Relaxed structures from a DFT study of a single Cu adatom on Ti(0001) under 1.5% of biaxial compression

They can include metastable forms and reference structures, such as a clean host or a free molecule. Learned potentials proposed many of the starting structures, and made any amorphous part.

A clean slab (Ti64, net moment 0.4 μB), relaxed in r2SCAN+rVV10 with the first 32 atoms held:
64
Lattice="11.5363 0 0 5.7682 9.9908 0 0 0 22.4" pbc="T T F"
Ti 0 0 2
Ti 2.884 0 2
Ti 5.768 0 2
Ti 8.652 0 2
Ti 1.442 2.498 2
Ti 4.326 2.498 2
Ti 7.21 2.498 2
Ti 10.094 2.498 2
Ti 2.884 4.995 2
Ti 5.768 4.995 2
Ti 8.652 4.995 2
Ti 11.536 4.995 2
Ti 4.326 7.493 2
Ti 7.21 7.493 2
Ti 10.094 7.493 2
Ti 12.978 7.493 2
Ti 2.884 1.665 4.313
Ti 5.768 1.665 4.313
Ti 8.652 1.665 4.313
Ti 11.536 1.665 4.313
Ti 4.326 4.163 4.313
Ti 7.21 4.163 4.313
Ti 10.094 4.163 4.313
Ti 12.978 4.163 4.313
Ti 5.768 6.66 4.313
Ti 8.652 6.66 4.313
Ti 11.536 6.66 4.313
Ti 14.42 6.66 4.313
Ti 7.21 9.158 4.313
Ti 10.094 9.158 4.313
Ti 12.978 9.158 4.313
Ti 15.862 9.158 4.313
Ti 0 0 6.79
Ti 2.884 0 6.79
Ti 5.768 0 6.79
Ti 8.652 0 6.79
Ti 1.442 2.498 6.79
Ti 4.326 2.498 6.79
Ti 7.21 2.498 6.79
Ti 10.094 2.498 6.79
Ti 2.884 4.995 6.79
Ti 5.768 4.995 6.79
Ti 8.652 4.995 6.79
Ti 11.536 4.995 6.79
Ti 4.326 7.493 6.79
Ti 7.21 7.493 6.79
Ti 10.094 7.493 6.79
Ti 12.978 7.493 6.79
Ti 2.884 1.665 9.008
Ti 5.768 1.665 9.008
Ti 8.652 1.665 9.008
Ti 11.536 1.665 9.008
Ti 4.326 4.163 9.008
Ti 7.21 4.163 9.008
Ti 10.094 4.163 9.008
Ti 12.978 4.163 9.008
Ti 5.768 6.66 9.008
Ti 8.652 6.66 9.008
Ti 11.536 6.66 9.008
Ti 14.42 6.66 9.008
Ti 7.21 9.158 9.008
Ti 10.094 9.158 9.008
Ti 12.978 9.158 9.008
Ti 15.862 9.158 9.008

A clean slab (Ti64, net moment 15.2 μB), relaxed in PBEsol with the first 32 atoms held:
64
Lattice="11.4303 0 0 5.7152 9.8989 0 0 0 22.1941" pbc="T T F"
Ti 0 0 1.982
Ti 2.857 0 1.982
Ti 5.715 0 1.982
Ti 8.572 0 1.982
Ti 1.429 2.475 1.982
Ti 4.286 2.475 1.982
Ti 7.144 2.475 1.982
Ti 10.001 2.475 1.982
Ti 2.857 4.949 1.982
Ti 5.715 4.949 1.982
Ti 8.572 4.949 1.982
Ti 11.43 4.949 1.982
Ti 4.286 7.424 1.982
Ti 7.144 7.424 1.982
Ti 10.001 7.424 1.982
Ti 12.859 7.424 1.982
Ti 2.857 1.65 4.273
Ti 5.715 1.65 4.273
Ti 8.572 1.65 4.273
Ti 11.43 1.65 4.273
Ti 4.286 4.125 4.273
Ti 7.144 4.125 4.273
Ti 10.001 4.125 4.273
Ti 12.859 4.125 4.273
Ti 5.715 6.599 4.273
Ti 8.572 6.599 4.273
Ti 11.43 6.599 4.273
Ti 14.288 6.599 4.273
Ti 7.144 9.074 4.273
Ti 10.001 9.074 4.273
Ti 12.859 9.074 4.273
Ti 15.716 9.074 4.273
Ti 0 0 6.681
Ti 2.857 0 6.681
Ti 5.715 0 6.681
Ti 8.572 0 6.681
Ti 1.429 2.475 6.681
Ti 4.286 2.475 6.681
Ti 7.144 2.475 6.681
Ti 10.001 2.475 6.681
Ti 2.857 4.949 6.681
Ti 5.715 4.949 6.681
Ti 8.572 4.949 6.681
Ti 11.43 4.949 6.681
Ti 4.286 7.424 6.681
Ti 7.144 7.424 6.681
Ti 10.001 7.424 6.681
Ti 12.859 7.424 6.681
Ti 2.857 1.65 8.855
Ti 5.715 1.65 8.855
Ti 8.572 1.65 8.855
Ti 11.43 1.65 8.855
Ti 4.286 4.125 8.855
Ti 7.144 4.125 8.855
Ti 10.001 4.125 8.855
Ti 12.859 4.125 8.855
Ti 5.715 6.599 8.855
Ti 8.572 6.599 8.855
Ti 11.43 6.599 8.855
Ti 14.288 6.599 8.855
Ti 7.144 9.074 8.855
Ti 10.001 9.074 8.855
Ti 12.859 9.074 8.855
Ti 15.716 9.074 8.855

A clean slab (Ti64, net moment 1.2 μB), relaxed in RPBE with the first 32 atoms held:
64
Lattice="11.6896 0 0 5.8448 10.1235 0 0 0 22.6977" pbc="T T F"
Ti 0 0 2.027
Ti 2.922 0 2.027
Ti 5.845 0 2.027
Ti 8.767 0 2.027
Ti 1.461 2.531 2.027
Ti 4.383 2.531 2.027
Ti 7.306 2.531 2.027
Ti 10.228 2.531 2.027
Ti 2.922 5.062 2.027
Ti 5.845 5.062 2.027
Ti 8.767 5.062 2.027
Ti 11.689 5.062 2.027
Ti 4.383 7.593 2.027
Ti 7.306 7.593 2.027
Ti 10.228 7.593 2.027
Ti 13.151 7.593 2.027
Ti 2.922 1.687 4.37
Ti 5.845 1.687 4.37
Ti 8.767 1.687 4.37
Ti 11.689 1.687 4.37
Ti 4.383 4.218 4.37
Ti 7.306 4.218 4.37
Ti 10.228 4.218 4.37
Ti 13.151 4.218 4.37
Ti 5.845 6.749 4.37
Ti 8.767 6.749 4.37
Ti 11.689 6.749 4.37
Ti 14.612 6.749 4.37
Ti 7.306 9.28 4.37
Ti 10.228 9.28 4.37
Ti 13.151 9.28 4.37
Ti 16.073 9.28 4.37
Ti 0 0 6.846
Ti 2.922 0 6.846
Ti 5.845 0 6.846
Ti 8.767 0 6.846
Ti 1.461 2.531 6.846
Ti 4.383 2.531 6.846
Ti 7.306 2.531 6.846
Ti 10.228 2.531 6.846
Ti 2.922 5.062 6.846
Ti 5.845 5.062 6.846
Ti 8.767 5.062 6.846
Ti 11.689 5.062 6.846
Ti 4.383 7.593 6.846
Ti 7.306 7.593 6.846
Ti 10.228 7.593 6.846
Ti 13.151 7.593 6.846
Ti 2.922 1.687 9.08
Ti 5.845 1.687 9.08
Ti 8.767 1.687 9.08
Ti 11.689 1.687 9.08
Ti 4.383 4.218 9.08
Ti 7.306 4.218 9.08
Ti 10.228 4.218 9.08
Ti 13.151 4.218 9.08
Ti 5.845 6.749 9.08
Ti 8.767 6.749 9.08
Ti 11.689 6.749 9.08
Ti 14.612 6.749 9.08
Ti 7.306 9.28 9.08
Ti 10.228 9.28 9.08
Ti 13.151 9.28 9.08
Ti 16.073 9.28 9.08
